Relaxed structures from a DFT study of these cases:
- SiH2I2 adsorbed on amorphous SiO2 with 4.1 OH per nm²
- the reaction O-H* + SiH2I2 → O-SiH2I* + HI on amorphous SiO2 with 4.1 OH per nm²
- the reaction O-H* + SiH2I2 → O-SiHI2* + H2 on amorphous SiO2 with 4.1 OH per nm²

They can include metastable forms and reference structures, such as a clean host or a free molecule. Learned potentials proposed many of the starting structures, and made any amorphous part.

A slab (H14I2O60Si30), relaxed in r2SCAN+rVV10 with the first 34 atoms held:
106
Lattice="12.0481 0 0 -0.1842 12.0409 0 0 0 30" pbc="T T F"
H 6.495 8.504 6
H 1.397 2.37 6.221
H 5.891 4.253 6.189
H 11.44 11.547 6.236
O 0.269 11.59 6.618
O 0.771 2.226 6.933
O 8.161 3.645 7.092
H 10.634 4.226 7.212
Si 6.606 3.958 7.436
Si 6.571 8.685 7.449
Si 0.771 0.764 7.654
O 7.192 10.182 7.744
H 2.94 4.14 7.884
Si 9.444 3.98 8.027
O 5.941 2.668 8.148
O 7.549 7.546 8.092
O 5.076 8.57 8.086
O 2.237 0.405 8.21
O 6.488 5.182 8.481
O 9.145 0.083 8.704
O 11.695 0.874 8.784
O 9.067 5.368 8.81
O 3.884 10.753 8.875
O 9.703 2.679 8.951
Si 7.654 6.183 8.968
Si 7.948 10.878 9
Si 3.326 0.06 9.346
Si 10.2 1.178 9.301
Si 4.285 9.267 9.312
O 8.806 9.659 9.647
O 2.968 8.441 9.835
O 6.863 11.426 10.101
O 5.329 9.28 10.562
O 2.308 11.819 10.685
Si 3.021 4.298 9.33
O 3.026 5.895 9.457
O 4.471 1.164 9.661
Si 5.368 2.513 9.671
O 4.388 3.747 9.989
O 1.812 3.605 10.161
O 7.317 6.417 10.535
Si 2.853 7.019 10.572
O 6.528 2.618 10.815
O 10.353 1.094 10.902
Si 9.197 9.467 11.213
O 1.411 6.773 11.276
O 11.73 3.279 11.543
O 10.688 9.982 11.488
O 4.131 7.034 11.584
Si 1.296 3.316 11.671
O 8.999 7.954 11.711
Si 7.113 11.49 11.704
O 9.047 3.183 11.762
Si 10.454 2.364 11.911
Si 4.962 8.405 11.913
O 7.971 0.861 12.042
Si 7.618 2.435 12.009
Si 7.653 7.079 11.964
Si 2.005 0.283 12.138
O 8.18 10.357 12.099
O 1.946 1.918 12.218
O 0.328 11.786 12.364
O 6.406 7.996 12.491
O 1.682 4.57 12.66
O 5.869 11.329 12.727
Si 1.178 6.125 12.75
Si 11.425 10.57 12.799
O 3.978 9.266 12.856
O 7.933 6.045 13.168
O 2.762 11.631 13.268
O 10.724 1.834 13.404
O 11.714 6.154 13.353
O 0.24 9.322 13.355
O 7.163 2.765 13.527
O 1.965 7.188 13.708
O 10.346 11.211 13.846
Si 3.374 10.288 13.958
Si 1.177 8.466 14.368
Si 5.962 11.291 14.377
Si 10.336 0.677 14.467
H 8.034 10.45 14.571
H 3.139 2.142 14.733
Si 8.24 6.467 14.722
O 9.699 7.201 14.735
O 8.79 0.955 14.843
Si 11.194 6.627 14.841
O 6.254 0.746 14.943
Si 7.426 1.86 14.878
O 2.292 9.506 14.885
O 7.133 10.272 14.868
O 4.573 10.709 14.938
H 7.044 8.354 15.13
I 4.496 5.053 15.242
O 7.106 7.411 15.35
O 0.154 7.774 15.423
O 8.358 5.123 15.632
O 11.33 0.707 15.735
Si 3.574 2.916 15.91
O 11.102 5.353 15.851
H 9.26 4.967 15.957
H 7.544 3.713 16.069
H 11.904 4.901 16.15
H 11.573 1.534 16.158
O 7.325 2.767 16.188
H 4.512 2.196 16.785
I 1.545 3.257 17.309

A slab (H14I2O60Si30), relaxed in r2SCAN+rVV10 with the first 34 atoms held:
106
Lattice="12.0481 0 0 -0.1842 12.0409 0 0 0 30" pbc="T T F"
H 6.495 8.504 6
H 1.397 2.37 6.221
H 5.891 4.253 6.189
H 11.44 11.547 6.236
O 0.269 11.59 6.618
O 0.771 2.226 6.933
O 8.161 3.645 7.092
H 10.634 4.226 7.212
Si 6.606 3.958 7.436
Si 6.571 8.685 7.449
Si 0.771 0.764 7.654
O 7.192 10.182 7.744
H 2.94 4.14 7.884
Si 9.444 3.98 8.027
O 5.941 2.668 8.148
O 7.549 7.546 8.092
O 5.076 8.57 8.086
O 2.237 0.405 8.21
O 6.488 5.182 8.481
O 9.145 0.083 8.704
O 11.695 0.874 8.784
O 9.067 5.368 8.81
O 3.884 10.753 8.875
O 9.703 2.679 8.951
Si 7.654 6.183 8.968
Si 7.948 10.878 9
Si 3.326 0.06 9.346
Si 10.2 1.178 9.301
Si 4.285 9.267 9.312
O 8.806 9.659 9.647
O 2.968 8.441 9.835
O 6.863 11.426 10.101
O 5.329 9.28 10.562
O 2.308 11.819 10.685
Si 3.022 4.299 9.33
O 3.027 5.895 9.457
O 4.471 1.164 9.661
Si 5.369 2.513 9.671
O 4.389 3.747 9.99
O 1.814 3.606 10.163
O 7.318 6.416 10.535
Si 2.854 7.019 10.572
O 6.53 2.617 10.815
O 10.355 1.095 10.902
Si 9.198 9.467 11.212
O 1.411 6.771 11.275
O 11.731 3.281 11.544
O 10.689 9.981 11.486
O 4.131 7.034 11.584
Si 1.297 3.317 11.672
O 9 7.954 11.711
Si 7.114 11.491 11.704
O 9.047 3.183 11.765
Si 10.456 2.365 11.912
Si 4.962 8.405 11.913
O 7.975 0.86 12.04
Si 7.618 2.434 12.008
Si 7.654 7.079 11.964
Si 2.005 0.282 12.138
O 8.18 10.356 12.099
O 1.946 1.917 12.218
O 0.33 11.785 12.366
O 6.407 7.996 12.49
O 1.685 4.57 12.663
O 5.87 11.332 12.727
Si 1.179 6.125 12.751
Si 11.425 10.569 12.799
O 3.979 9.267 12.856
O 7.935 6.046 13.169
O 2.763 11.632 13.268
O 10.728 1.834 13.404
O 11.715 6.153 13.354
O 0.238 9.322 13.357
O 7.158 2.763 13.525
O 1.965 7.189 13.707
O 10.342 11.21 13.843
Si 3.375 10.288 13.958
Si 1.177 8.467 14.369
Si 5.963 11.29 14.378
Si 10.336 0.676 14.466
H 8.031 10.435 14.539
H 3.178 2.206 14.68
Si 8.24 6.471 14.723
O 9.7 7.205 14.734
O 8.791 0.96 14.841
Si 11.194 6.627 14.84
O 6.256 0.744 14.947
Si 7.426 1.861 14.878
O 2.292 9.507 14.885
O 7.137 10.271 14.862
O 4.575 10.707 14.938
H 7.049 8.361 15.131
I 4.516 5.108 15.281
O 7.106 7.417 15.348
O 0.155 7.773 15.424
O 8.358 5.128 15.635
O 11.329 0.703 15.734
O 11.096 5.354 15.85
Si 3.592 2.953 15.882
H 9.263 4.97 15.953
H 11.593 1.532 16.142
H 7.546 3.717 16.067
H 11.895 4.885 16.132
O 7.324 2.771 16.185
H 4.519 2.213 16.752
I 1.546 3.251 17.266

A slab (H14I2O60Si30), relaxed in r2SCAN+rVV10 with the first 34 atoms held:
106
Lattice="12.0481 0 0 -0.1842 12.0409 0 0 0 30" pbc="T T F"
H 6.495 8.504 6
H 1.397 2.37 6.221
H 5.891 4.253 6.189
H 11.44 11.547 6.236
O 0.269 11.59 6.618
O 0.771 2.226 6.933
O 8.161 3.645 7.092
H 10.634 4.226 7.212
Si 6.606 3.958 7.436
Si 6.571 8.685 7.449
Si 0.771 0.764 7.654
O 7.192 10.182 7.744
H 2.94 4.14 7.884
Si 9.444 3.98 8.027
O 5.941 2.668 8.148
O 7.549 7.546 8.092
O 5.076 8.57 8.086
O 2.237 0.405 8.21
O 6.488 5.182 8.481
O 9.145 0.083 8.704
O 11.695 0.874 8.784
O 9.067 5.368 8.81
O 3.884 10.753 8.875
O 9.703 2.679 8.951
Si 7.654 6.183 8.968
Si 7.948 10.878 9
Si 3.326 0.06 9.346
Si 10.2 1.178 9.301
Si 4.285 9.267 9.312
O 8.806 9.659 9.647
O 2.968 8.441 9.835
O 6.863 11.426 10.101
O 5.329 9.28 10.562
O 2.308 11.819 10.685
Si 3.01 4.291 9.329
O 2.998 5.886 9.469
O 4.472 1.164 9.661
Si 5.365 2.516 9.671
O 4.38 3.747 9.988
O 1.798 3.577 10.138
O 7.317 6.421 10.534
Si 2.843 7.023 10.574
O 6.524 2.628 10.817
O 10.35 1.096 10.902
Si 9.196 9.471 11.215
O 1.394 6.812 11.276
O 10.683 9.993 11.494
O 11.725 3.279 11.551
O 4.128 7.028 11.579
Si 1.294 3.31 11.657
O 8.996 7.959 11.717
Si 7.106 11.488 11.705
O 9.041 3.178 11.786
Si 10.452 2.361 11.917
Si 4.956 8.401 11.911
O 7.963 0.86 12.031
Si 7.607 2.432 12.015
Si 7.651 7.08 11.965
Si 2.011 0.284 12.14
O 8.18 10.361 12.105
O 1.948 1.918 12.208
O 0.336 11.782 12.369
O 6.401 7.991 12.494
O 1.698 4.586 12.607
Si 1.168 6.127 12.734
O 5.866 11.32 12.731
O 3.963 9.258 12.848
Si 11.438 10.563 12.803
O 7.935 6.035 13.158
O 11.709 6.14 13.345
O 0.246 9.302 13.336
O 2.768 11.629 13.267
O 10.732 1.819 13.405
O 7.131 2.744 13.532
O 1.964 7.163 13.716
O 10.384 11.203 13.882
Si 3.366 10.28 13.955
H 4.017 5.122 14.356
Si 1.175 8.449 14.364
Si 5.952 11.265 14.383
Si 10.316 0.681 14.466
H 7.999 10.368 14.48
Si 8.245 6.422 14.72
O 9.694 7.175 14.747
O 8.755 0.904 14.798
Si 11.193 6.605 14.838
Si 7.401 1.827 14.877
O 2.273 9.508 14.879
O 7.122 10.235 14.859
O 4.568 10.673 14.941
O 6.235 0.714 14.963
H 6.983 8.256 15.15
O 7.092 7.321 15.378
O 0.134 7.774 15.411
O 8.391 5.061 15.6
O 11.266 0.939 15.753
Si 3.876 4.709 15.766
O 11.119 5.328 15.844
I 1.981 3.129 15.898
H 9.306 4.906 15.899
H 11.894 4.758 15.961
H 7.615 3.664 16.071
O 7.35 2.73 16.191
H 5.056 3.987 16.274
H 11.156 0.393 16.534
I 3.472 6.673 17.141

A slab (H14I2O60Si30), relaxed in r2SCAN+rVV10 with the first 34 atoms held:
106
Lattice="12.0481 0 0 -0.1842 12.0409 0 0 0 30" pbc="T T F"
H 6.495 8.504 6
H 1.397 2.37 6.221
H 5.891 4.253 6.189
H 11.44 11.547 6.236
O 0.269 11.59 6.618
O 0.771 2.226 6.933
O 8.161 3.645 7.092
H 10.634 4.226 7.212
Si 6.606 3.958 7.436
Si 6.571 8.685 7.449
Si 0.771 0.764 7.654
O 7.192 10.182 7.744
H 2.94 4.14 7.884
Si 9.444 3.98 8.027
O 5.941 2.668 8.148
O 7.549 7.546 8.092
O 5.076 8.57 8.086
O 2.237 0.405 8.21
O 6.488 5.182 8.481
O 9.145 0.083 8.704
O 11.695 0.874 8.784
O 9.067 5.368 8.81
O 3.884 10.753 8.875
O 9.703 2.679 8.951
Si 7.654 6.183 8.968
Si 7.948 10.878 9
Si 3.326 0.06 9.346
Si 10.2 1.178 9.301
Si 4.285 9.267 9.312
O 8.806 9.659 9.647
O 2.968 8.441 9.835
O 6.863 11.426 10.101
O 5.329 9.28 10.562
O 2.308 11.819 10.685
Si 3.012 4.297 9.332
O 2.997 5.892 9.47
O 4.47 1.166 9.661
Si 5.366 2.517 9.672
O 4.384 3.75 9.987
O 1.805 3.594 10.158
O 7.318 6.418 10.536
Si 2.848 7.024 10.581
O 6.524 2.624 10.82
O 10.352 1.088 10.9
Si 9.2 9.469 11.212
O 1.412 6.806 11.304
O 11.727 3.267 11.547
O 10.689 9.992 11.482
O 4.138 7.031 11.576
Si 1.292 3.315 11.671
O 9.002 7.956 11.711
Si 7.113 11.486 11.704
O 9.047 3.178 11.766
Si 10.452 2.354 11.914
Si 4.962 8.403 11.912
O 7.976 0.856 12.019
Si 7.619 2.426 12.007
Si 7.654 7.082 11.963
Si 2.014 0.293 12.138
O 8.184 10.357 12.104
O 1.959 1.926 12.218
O 0.333 11.803 12.354
O 6.409 7.999 12.492
O 1.662 4.579 12.648
O 5.875 11.328 12.735
Si 1.171 6.131 12.766
Si 11.451 10.57 12.782
O 3.97 9.259 12.853
O 7.936 6.047 13.167
O 0.291 9.322 13.296
O 2.767 11.631 13.265
O 10.717 1.814 13.403
O 11.704 6.179 13.363
O 7.171 2.73 13.533
O 1.964 7.168 13.755
O 10.401 11.189 13.876
Si 3.373 10.288 13.953
Si 1.18 8.476 14.359
Si 5.96 11.277 14.387
Si 10.33 0.666 14.463
H 8.02 10.423 14.546
I 4.664 4.765 14.608
Si 8.228 6.463 14.722
O 9.678 7.212 14.738
O 8.763 0.857 14.794
Si 11.182 6.662 14.846
Si 7.433 1.818 14.881
O 2.287 9.516 14.888
O 7.128 10.243 14.866
O 4.575 10.681 14.939
O 6.248 0.723 14.97
H 7.034 8.352 15.118
O 7.092 7.411 15.357
O 0.111 7.847 15.406
O 8.353 5.13 15.647
O 11.282 0.926 15.743
O 11.125 5.406 15.881
H 4.259 7.725 15.895
H 9.254 4.974 15.976
H 7.598 3.674 16.06
O 7.437 2.72 16.194
H 11.947 5.084 16.268
Si 4.404 6.356 16.42
H 11.235 0.336 16.496
H 5.495 6.198 17.394
I 2.331 5.859 17.674

A slab (H14I2O60Si30), relaxed in r2SCAN+rVV10 with the first 34 atoms held:
106
Lattice="12.0481 0 0 -0.1842 12.0409 0 0 0 30" pbc="T T F"
H 6.495 8.504 6
H 1.397 2.37 6.221
H 5.891 4.253 6.189
H 11.44 11.547 6.236
O 0.269 11.59 6.618
O 0.771 2.226 6.933
O 8.161 3.645 7.092
H 10.634 4.226 7.212
Si 6.606 3.958 7.436
Si 6.571 8.685 7.449
Si 0.771 0.764 7.654
O 7.192 10.182 7.744
H 2.94 4.14 7.884
Si 9.444 3.98 8.027
O 5.941 2.668 8.148
O 7.549 7.546 8.092
O 5.076 8.57 8.086
O 2.237 0.405 8.21
O 6.488 5.182 8.481
O 9.145 0.083 8.704
O 11.695 0.874 8.784
O 9.067 5.368 8.81
O 3.884 10.753 8.875
O 9.703 2.679 8.951
Si 7.654 6.183 8.968
Si 7.948 10.878 9
Si 3.326 0.06 9.346
Si 10.2 1.178 9.301
Si 4.285 9.267 9.312
O 8.806 9.659 9.647
O 2.968 8.441 9.835
O 6.863 11.426 10.101
O 5.329 9.28 10.562
O 2.308 11.819 10.685
Si 3.011 4.294 9.33
O 3.018 5.891 9.454
O 4.474 1.162 9.662
Si 5.365 2.516 9.667
O 4.378 3.742 9.991
O 1.799 3.594 10.152
O 7.326 6.417 10.539
Si 2.853 7.017 10.568
O 6.541 2.637 10.791
O 10.366 1.102 10.904
Si 9.2 9.473 11.214
O 1.409 6.776 11.27
O 10.69 9.994 11.487
O 11.746 3.274 11.593
O 4.135 7.028 11.574
Si 1.316 3.312 11.677
O 9 7.963 11.717
Si 7.112 11.496 11.701
O 9.06 3.18 11.796
Si 10.467 2.355 11.936
Si 4.961 8.399 11.909
O 7.975 0.869 12.007
Si 7.618 2.44 11.99
Si 7.656 7.083 11.969
Si 2.019 0.282 12.144
O 8.183 10.366 12.103
O 1.973 1.914 12.209
O 0.343 11.782 12.384
O 6.407 7.999 12.491
O 1.74 4.575 12.636
Si 1.205 6.117 12.744
O 5.872 11.343 12.729
O 3.974 9.262 12.847
Si 11.434 10.565 12.802
O 7.941 6.062 13.183
O 2.781 11.63 13.269
O 10.729 1.802 13.428
O 11.749 6.112 13.366
O 0.233 9.309 13.358
O 7.104 2.756 13.492
O 1.983 7.193 13.692
O 10.354 11.196 13.862
Si 3.377 10.279 13.956
H 4.25 2.691 14.221
Si 1.185 8.455 14.362
H 8.007 10.42 14.428
Si 5.951 11.29 14.38
Si 10.259 0.659 14.461
O 8.692 0.898 14.741
Si 8.266 6.49 14.732
O 9.742 7.189 14.736
Si 7.368 1.853 14.841
Si 11.226 6.592 14.849
O 2.287 9.507 14.881
O 7.15 10.291 14.853
O 4.58 10.674 14.941
O 6.195 0.745 14.959
H 7.114 8.418 15.127
O 7.178 7.48 15.369
O 0.18 7.751 15.424
Si 3.927 3.183 15.573
O 8.362 5.146 15.648
I 4.497 5.536 15.69
O 11.104 0.861 15.825
I 1.544 2.702 15.905
O 11.12 5.329 15.868
H 7.576 3.722 16.017
H 11.873 4.729 15.974
H 9.268 4.975 15.96
O 7.33 2.779 16.137
H 10.87 0.344 16.598
H 4.619 2.456 16.647

A slab (H14I2O60Si30), relaxed in r2SCAN+rVV10 with the first 34 atoms held:
106
Lattice="12.0481 0 0 -0.1842 12.0409 0 0 0 30" pbc="T T F"
H 6.495 8.504 6
H 1.397 2.37 6.221
H 5.891 4.253 6.189
H 11.44 11.547 6.236
O 0.269 11.59 6.618
O 0.771 2.226 6.933
O 8.161 3.645 7.092
H 10.634 4.226 7.212
Si 6.606 3.958 7.436
Si 6.571 8.685 7.449
Si 0.771 0.764 7.654
O 7.192 10.182 7.744
H 2.94 4.14 7.884
Si 9.444 3.98 8.027
O 5.941 2.668 8.148
O 7.549 7.546 8.092
O 5.076 8.57 8.086
O 2.237 0.405 8.21
O 6.488 5.182 8.481
O 9.145 0.083 8.704
O 11.695 0.874 8.784
O 9.067 5.368 8.81
O 3.884 10.753 8.875
O 9.703 2.679 8.951
Si 7.654 6.183 8.968
Si 7.948 10.878 9
Si 3.326 0.06 9.346
Si 10.2 1.178 9.301
Si 4.285 9.267 9.312
O 8.806 9.659 9.647
O 2.968 8.441 9.835
O 6.863 11.426 10.101
O 5.329 9.28 10.562
O 2.308 11.819 10.685
Si 3.018 4.295 9.327
O 3.018 5.891 9.454
O 4.471 1.164 9.661
Si 5.367 2.514 9.671
O 4.384 3.746 9.99
O 1.805 3.588 10.141
O 7.32 6.418 10.536
Si 2.851 7.018 10.567
O 6.524 2.621 10.817
O 10.352 1.099 10.902
Si 9.193 9.471 11.216
O 1.402 6.779 11.261
O 11.724 3.291 11.537
O 10.678 9.994 11.506
O 4.13 7.028 11.576
Si 1.291 3.312 11.653
O 8.995 7.959 11.717
Si 7.106 11.493 11.704
O 9.038 3.185 11.77
Si 10.449 2.373 11.908
Si 4.956 8.401 11.911
O 7.966 0.862 12.039
Si 7.608 2.436 12.016
Si 7.651 7.079 11.968
Si 2.006 0.278 12.14
O 8.177 10.362 12.104
O 1.933 1.914 12.208
O 0.333 11.776 12.372
O 6.401 7.992 12.493
O 1.704 4.571 12.627
Si 1.184 6.12 12.732
O 5.862 11.323 12.723
O 3.963 9.262 12.845
Si 11.421 10.572 12.818
O 7.941 6.048 13.172
O 11.725 6.121 13.348
O 2.763 11.629 13.272
O 10.73 1.842 13.397
O 0.215 9.312 13.378
O 7.142 2.759 13.531
O 1.965 7.186 13.689
O 10.369 11.228 13.889
Si 3.37 10.279 13.957
H 3.874 2.278 14.207
Si 1.174 8.45 14.367
Si 5.959 11.273 14.375
Si 10.326 0.713 14.473
H 8.021 10.413 14.484
Si 8.245 6.451 14.731
O 8.772 0.951 14.827
Si 11.21 6.583 14.84
O 9.718 7.163 14.758
O 7.142 10.256 14.848
O 6.249 0.722 14.945
Si 7.402 1.851 14.883
O 2.281 9.5 14.881
O 4.578 10.676 14.935
H 1.851 3.297 15.121
H 7.055 8.347 15.131
Si 3.29 3.025 15.337
O 7.128 7.409 15.368
O 0.166 7.735 15.424
I 4.459 5.158 15.516
O 8.343 5.101 15.633
O 11.309 0.976 15.729
O 11.123 5.296 15.837
H 9.243 4.913 15.942
H 11.87 4.704 15.955
H 7.504 3.695 16.09
O 7.308 2.745 16.199
H 11.332 0.362 16.464
I 3.452 1.659 17.344

A slab (H12O60Si29), relaxed in r2SCAN+rVV10 with the first 34 atoms held:
101
Lattice="12.0481 0 0 -0.1842 12.0409 0 0 0 30" pbc="T T F"
H 6.495 8.504 6
H 1.397 2.37 6.221
H 5.891 4.253 6.189
H 11.44 11.547 6.236
O 0.269 11.59 6.618
O 0.771 2.226 6.933
O 8.161 3.645 7.092
H 10.634 4.226 7.212
Si 6.606 3.958 7.436
Si 6.571 8.685 7.449
Si 0.771 0.764 7.654
O 7.192 10.182 7.744
H 2.94 4.14 7.884
Si 9.444 3.98 8.027
O 5.941 2.668 8.148
O 7.549 7.546 8.092
O 5.076 8.57 8.086
O 2.237 0.405 8.21
O 6.488 5.182 8.481
O 9.145 0.083 8.704
O 11.695 0.874 8.784
O 9.067 5.368 8.81
O 3.884 10.753 8.875
O 9.703 2.679 8.951
Si 7.654 6.183 8.968
Si 7.948 10.878 9
Si 3.326 0.06 9.346
Si 10.2 1.178 9.301
Si 4.285 9.267 9.312
O 8.806 9.659 9.647
O 2.968 8.441 9.835
O 6.863 11.426 10.101
O 5.329 9.28 10.562
O 2.308 11.819 10.685
Si 3.012 4.294 9.331
O 3.008 5.891 9.461
O 4.471 1.164 9.661
Si 5.366 2.515 9.67
O 4.383 3.747 9.988
O 1.805 3.595 10.161
O 7.319 6.419 10.535
Si 2.851 7.02 10.573
O 6.531 2.625 10.808
O 10.35 1.09 10.902
Si 9.2 9.471 11.213
O 1.41 6.788 11.285
O 10.691 9.985 11.491
O 11.729 3.268 11.562
O 4.136 7.028 11.576
Si 1.297 3.309 11.675
O 9 7.959 11.714
Si 7.11 11.489 11.705
O 9.046 3.175 11.783
Si 10.452 2.351 11.923
Si 4.96 8.402 11.91
O 7.96 0.862 12.04
Si 7.609 2.436 12.01
Si 7.653 7.084 11.964
Si 2.016 0.282 12.143
O 8.188 10.364 12.101
O 1.953 1.915 12.221
O 0.341 11.779 12.37
O 6.407 8.001 12.49
O 1.687 4.571 12.653
O 5.869 11.315 12.727
Si 1.179 6.122 12.751
O 3.964 9.257 12.846
Si 11.435 10.566 12.801
O 7.932 6.049 13.168
O 2.774 11.626 13.268
O 10.723 1.805 13.411
O 11.714 6.151 13.355
O 0.241 9.306 13.351
O 7.126 2.765 13.519
O 1.969 7.168 13.726
O 10.372 11.208 13.865
Si 3.377 10.28 13.956
Si 1.183 8.459 14.366
Si 5.958 11.278 14.379
Si 10.296 0.668 14.477
H 8.028 10.424 14.522
Si 8.237 6.467 14.722
O 9.703 7.189 14.737
O 8.746 0.949 14.817
Si 11.199 6.629 14.84
O 6.226 0.732 14.944
Si 7.38 1.857 14.869
O 2.29 9.503 14.884
O 7.141 10.267 14.865
O 4.581 10.671 14.938
H 7.034 8.347 15.136
O 7.115 7.409 15.366
O 0.158 7.772 15.429
O 8.356 5.116 15.624
O 11.216 0.746 15.805
O 11.134 5.355 15.865
H 9.248 4.967 15.975
H 7.537 3.709 16.055
O 7.32 2.764 16.18
H 11.937 5.066 16.303
H 10.936 1.324 16.516

A slab (H13IO60Si30), relaxed in r2SCAN+rVV10 with the first 34 atoms held:
104
Lattice="12.0481 0 0 -0.1842 12.0409 0 0 0 30" pbc="T T F"
H 6.495 8.504 6
H 1.397 2.37 6.221
H 5.891 4.253 6.189
H 11.44 11.547 6.235
O 0.269 11.591 6.618
O 0.771 2.226 6.933
O 8.161 3.645 7.092
H 10.633 4.226 7.212
Si 6.606 3.958 7.436
Si 6.571 8.685 7.449
Si 0.771 0.764 7.654
O 7.192 10.182 7.744
H 2.94 4.14 7.884
Si 9.444 3.98 8.027
O 5.941 2.668 8.148
O 7.549 7.546 8.092
O 5.076 8.57 8.086
O 2.237 0.405 8.21
O 6.488 5.182 8.481
O 9.145 0.083 8.704
O 11.695 0.874 8.784
O 9.067 5.368 8.81
O 3.884 10.753 8.875
O 9.703 2.679 8.951
Si 7.654 6.183 8.968
Si 7.948 10.878 9.001
Si 3.326 0.06 9.346
Si 10.2 1.178 9.301
Si 4.285 9.267 9.312
O 8.806 9.659 9.647
O 2.968 8.441 9.835
O 6.863 11.426 10.101
O 5.329 9.28 10.562
O 2.308 11.819 10.685
Si 3.021 4.3 9.329
O 3.026 5.895 9.452
O 4.471 1.163 9.658
Si 5.362 2.513 9.665
O 4.39 3.749 9.989
O 1.815 3.598 10.155
O 7.312 6.426 10.53
Si 2.851 7.018 10.57
O 6.529 2.604 10.805
O 10.339 1.095 10.904
Si 9.198 9.469 11.216
O 1.405 6.775 11.263
O 11.733 3.279 11.529
O 10.674 10.01 11.515
O 4.135 7.027 11.575
O 9.037 3.181 11.747
Si 1.302 3.318 11.669
O 8.998 7.957 11.712
Si 7.103 11.481 11.702
Si 10.454 2.376 11.9
Si 4.961 8.398 11.912
Si 7.614 2.433 11.994
Si 7.655 7.076 11.963
Si 2.005 0.284 12.142
O 7.947 0.852 12.084
O 8.174 10.354 12.105
O 1.95 1.919 12.215
O 0.322 11.802 12.379
O 6.407 7.99 12.498
O 1.69 4.578 12.645
Si 1.164 6.13 12.74
O 5.85 11.286 12.704
Si 11.406 10.601 12.831
O 3.97 9.253 12.854
O 7.944 6.013 13.133
O 11.704 6.158 13.333
O 2.758 11.616 13.265
O 10.705 1.865 13.4
O 0.2 9.349 13.401
O 7.149 2.781 13.512
O 1.951 7.198 13.693
O 10.325 11.272 13.873
Si 3.356 10.268 13.958
Si 5.954 11.221 14.348
Si 1.149 8.457 14.378
H 7.979 10.261 14.37
Si 10.336 0.739 14.494
Si 8.28 6.339 14.705
O 9.701 7.13 14.745
Si 7.381 1.846 14.83
O 7.133 10.215 14.833
O 6.277 0.684 14.898
Si 11.208 6.561 14.86
O 2.275 9.494 14.887
O 4.566 10.678 14.936
O 8.818 1.113 14.952
H 6.977 8.118 15.209
I 3.984 3.874 15.32
O 7.113 7.185 15.42
O 0.143 7.744 15.426
O 8.57 4.967 15.513
O 11.348 0.788 15.748
H 7.895 4.307 15.735
O 11.296 5.281 15.84
H 10.426 4.88 15.986
O 7.09 2.811 16.114
H 11.493 1.621 16.201
Si 5.674 3.135 16.913
H 5.198 1.916 17.591
H 5.979 4.235 17.845

A slab (H12O60Si29), relaxed in r2SCAN+rVV10 with the first 34 atoms held:
101
Lattice="12.0481 0 0 -0.1842 12.0409 0 0 0 30" pbc="T T F"
H 6.495 8.504 6
H 1.397 2.37 6.221
H 5.891 4.253 6.189
H 11.44 11.547 6.236
O 0.269 11.59 6.618
O 0.771 2.226 6.933
O 8.161 3.645 7.092
H 10.634 4.226 7.212
Si 6.606 3.958 7.436
Si 6.571 8.685 7.449
Si 0.771 0.764 7.654
O 7.192 10.182 7.744
H 2.94 4.14 7.884
Si 9.444 3.98 8.027
O 5.941 2.668 8.148
O 7.549 7.546 8.092
O 5.076 8.57 8.086
O 2.237 0.405 8.21
O 6.488 5.182 8.481
O 9.145 0.083 8.704
O 11.695 0.874 8.784
O 9.067 5.368 8.81
O 3.884 10.753 8.875
O 9.703 2.679 8.951
Si 7.654 6.183 8.968
Si 7.948 10.878 9
Si 3.326 0.06 9.346
Si 10.2 1.178 9.301
Si 4.285 9.267 9.312
O 8.806 9.659 9.647
O 2.968 8.441 9.835
O 6.863 11.426 10.101
O 5.329 9.28 10.562
O 2.308 11.819 10.685
Si 3.022 4.285 9.324
O 3.022 5.881 9.449
O 4.471 1.163 9.659
Si 5.365 2.511 9.664
O 4.39 3.745 9.992
O 1.815 3.557 10.127
O 7.34 6.414 10.543
Si 2.859 7.014 10.555
O 6.541 2.618 10.786
O 10.343 1.092 10.902
O 1.403 6.78 11.236
Si 9.181 9.488 11.219
O 11.751 3.261 11.541
O 10.653 10.041 11.505
Si 1.32 3.285 11.648
O 4.134 7.023 11.57
O 9.053 3.184 11.742
O 9.027 7.966 11.698
Si 7.084 11.49 11.717
Si 10.461 2.365 11.905
Si 4.973 8.388 11.913
Si 7.622 2.445 11.978
Si 7.695 7.082 11.969
Si 1.99 0.264 12.137
O 7.943 0.865 12.073
O 8.132 10.34 12.098
O 1.964 1.898 12.219
O 0.303 11.801 12.359
O 6.413 7.955 12.499
O 1.752 4.557 12.592
Si 1.174 6.082 12.681
O 5.823 11.345 12.726
Si 11.385 10.608 12.825
O 3.997 9.226 12.888
O 8.056 6.061 13.166
O 11.706 6.028 13.266
O 2.708 11.563 13.259
O 10.701 1.85 13.404
O 0.163 9.334 13.387
O 7.137 2.838 13.478
O 1.9 7.144 13.692
O 10.34 11.263 13.894
Si 3.333 10.239 13.967
Si 1.082 8.414 14.35
Si 5.902 11.347 14.386
Si 10.287 0.725 14.49
Si 8.356 6.435 14.726
H 7.34 9.615 14.678
Si 7.37 1.922 14.807
O 6.191 0.829 14.917
O 8.762 1.1 14.89
Si 11.445 6.195 14.884
O 8.252 8.069 14.86
O 2.239 9.425 14.869
O 7.166 10.536 14.938
O 4.505 10.751 14.938
O 9.877 6.046 15.143
O 0.029 7.653 15.349
H 8.861 8.468 15.488
O 0.104 5 15.728
O 7.304 5.755 15.721
O 11.254 0.815 15.785
H 7.248 4.787 15.792
O 7.273 3.005 16.024
H 1.02 5.121 15.987
H 11.383 1.682 16.176
H 7.348 2.68 16.923
